Relaxed structures: AgAu2TeSe3Br

In AgAu2TeSe3Br, every Br atom was replaced by Cl or I. Each began in the structure of AgAu2TeSe3Br, and the atoms and the lattice relaxed within its symmetry.

AgAu2TeSe3Br (Cm), relaxed in PBEsol (our DFT code):
{"group": "Cm", "cell": {"a": 9.251, "b": 8.25, "c": 5.49, "beta": 94.51}, "sites": [["Ag", "2a", 0.0787, 0, 0.2113], ["Au", "4b", 0.4635, 0.2616, 0.8492], ["Br", "2a", 0.3099, 0, 0.6812], ["Se", "2a", 0.4131, 0.5, 0.5715], ["Se", "4b", 0.1981, 0.2713, 0.0883], ["Te", "2a", 0.1452, 0.5, 0.391]]}

AgAu2TeSe3Br (Cm), relaxed in LDA (SIESTA):
{"group": "Cm", "cell": {"a": 9.1, "b": 8.158, "c": 5.317, "beta": 91.42}, "sites": [["Ag", "2a", 0.0765, 0, 0.1785], ["Au", "4b", 0.4719, 0.2412, 0.8349], ["Br", "2a", 0.2951, 0, 0.655], ["Se", "2a", 0.4161, 0.5, 0.5724], ["Se", "4b", 0.2029, 0.2791, 0.1011], ["Te", "2a", 0.1328, 0.5, 0.452]]}

AgAu2TeSe3Cl (Cm), unstable to distortion according to a learned potential, relaxed in PBEsol (our DFT code):
{"group": "Cm", "cell": {"a": 9.2, "b": 8.123, "c": 5.462, "beta": 93.97}, "sites": [["Ag", "2a", 0.0719, 0, 0.2062], ["Au", "4b", 0.4684, 0.2543, 0.8373], ["Cl", "2a", 0.3158, 0, 0.697], ["Se", "2a", 0.4099, 0.5, 0.5728], ["Se", "4b", 0.1983, 0.2702, 0.0914], ["Te", "2a", 0.1391, 0.5, 0.3967]]}

AgAu2TeSe3Cl (Cm), unstable to distortion according to a learned potential, relaxed in HSE06 (our DFT code):
{"group": "Cm", "cell": {"a": 9.513, "b": 8.101, "c": 6.123, "beta": 101.44}, "sites": [["Ag", "2a", 0.0993, 0, 0.2915], ["Au", "4b", 0.4644, 0.2549, 0.8164], ["Cl", "2a", 0.3019, 0, 0.7101], ["Se", "2a", 0.4114, 0.5, 0.5659], ["Se", "4b", 0.1885, 0.2607, 0.0944], ["Te", "2a", 0.1518, 0.5, 0.3408]]}

AgAu2TeSe3Cl (Cm), unstable to distortion according to a learned potential, relaxed in LDA (SIESTA):
{"group": "Cm", "cell": {"a": 8.791, "b": 7.979, "c": 5.437, "beta": 91.96}, "sites": [["Ag", "2a", 0.0697, 0, 0.1896], ["Au", "4b", 0.4763, 0.2231, 0.8234], ["Cl", "2a", 0.2875, 0, 0.6589], ["Se", "2a", 0.4164, 0.5, 0.585], ["Se", "4b", 0.2082, 0.2745, 0.1031], ["Te", "2a", 0.1276, 0.5, 0.4435]]}

AgAu2TeSe3I (Cm), relaxed in PBEsol (our DFT code):
{"group": "Cm", "cell": {"a": 9.434, "b": 8.44, "c": 5.429, "beta": 95.09}, "sites": [["Ag", "2a", 0.0818, 0, 0.204], ["Au", "4b", 0.4602, 0.2653, 0.8552], ["I", "2a", 0.3072, 0, 0.6739], ["Se", "2a", 0.417, 0.5, 0.5689], ["Se", "4b", 0.1961, 0.2749, 0.0877], ["Te", "2a", 0.1515, 0.5, 0.3972]]}

AgAu2TeSe3I (Cm), held on the lattice of AgAu2TeSe3Br, relaxed in r2SCAN (our DFT code):
{"group": "Cm", "cell": {"a": 9.578, "b": 8.294, "c": 5.695, "beta": 97.41}, "sites": [["Ag", "2a", 0.0696, 0, 0.2159], ["Au", "4b", 0.473, 0.2653, 0.8394], ["I", "2a", 0.303, 0, 0.6864], ["Se", "2a", 0.4112, 0.5, 0.5666], ["Se", "4b", 0.196, 0.272, 0.1001], ["Te", "2a", 0.1482, 0.5, 0.3821]]}

AgAu2TeSe3I (Cm), held on the lattice of AgAu2TeSe3Br, relaxed in PBEsol (our DFT code):
{"group": "Cm", "cell": {"a": 9.252, "b": 8.251, "c": 5.489, "beta": 94.52}, "sites": [["Ag", "2a", 0.0793, 0, 0.2011], ["Au", "4b", 0.4623, 0.2613, 0.8546], ["I", "2a", 0.3021, 0, 0.6664], ["Se", "2a", 0.4177, 0.5, 0.5682], ["Se", "4b", 0.1993, 0.2758, 0.0903], ["Te", "2a", 0.1479, 0.5, 0.4044]]}

AgAu2TeSe3I (Cm), held on the lattice of AgAu2TeSe3Br, relaxed in HSE06 (our DFT code) (doubtful: it relaxed to a cell whose proportions differ from the given one's by over 8%):
{"group": "Cm", "cell": {"a": 9.778, "b": 8.164, "c": 6.109, "beta": 102.2}, "sites": [["Ag", "2a", 0.0821, 0, 0.2549], ["Au", "4b", 0.4714, 0.2626, 0.8222], ["I", "2a", 0.2927, 0, 0.7143], ["Se", "2a", 0.4144, 0.5, 0.5564], ["Se", "4b", 0.1917, 0.2648, 0.1027], ["Te", "2a", 0.1546, 0.5, 0.3544]]}

AgAu2TeSe3I (Cm), held on the lattice of AgAu2TeSe3Br, relaxed in LDA (SIESTA):
{"group": "Cm", "cell": {"a": 9.098, "b": 8.158, "c": 5.318, "beta": 91.43}, "sites": [["Ag", "2a", 0.0712, 0, 0.1636], ["Au", "4b", 0.4703, 0.2423, 0.8448], ["I", "2a", 0.2901, 0, 0.6364], ["Se", "2a", 0.4214, 0.5, 0.5702], ["Se", "4b", 0.2045, 0.2819, 0.1041], ["Te", "2a", 0.1378, 0.5, 0.462]]}
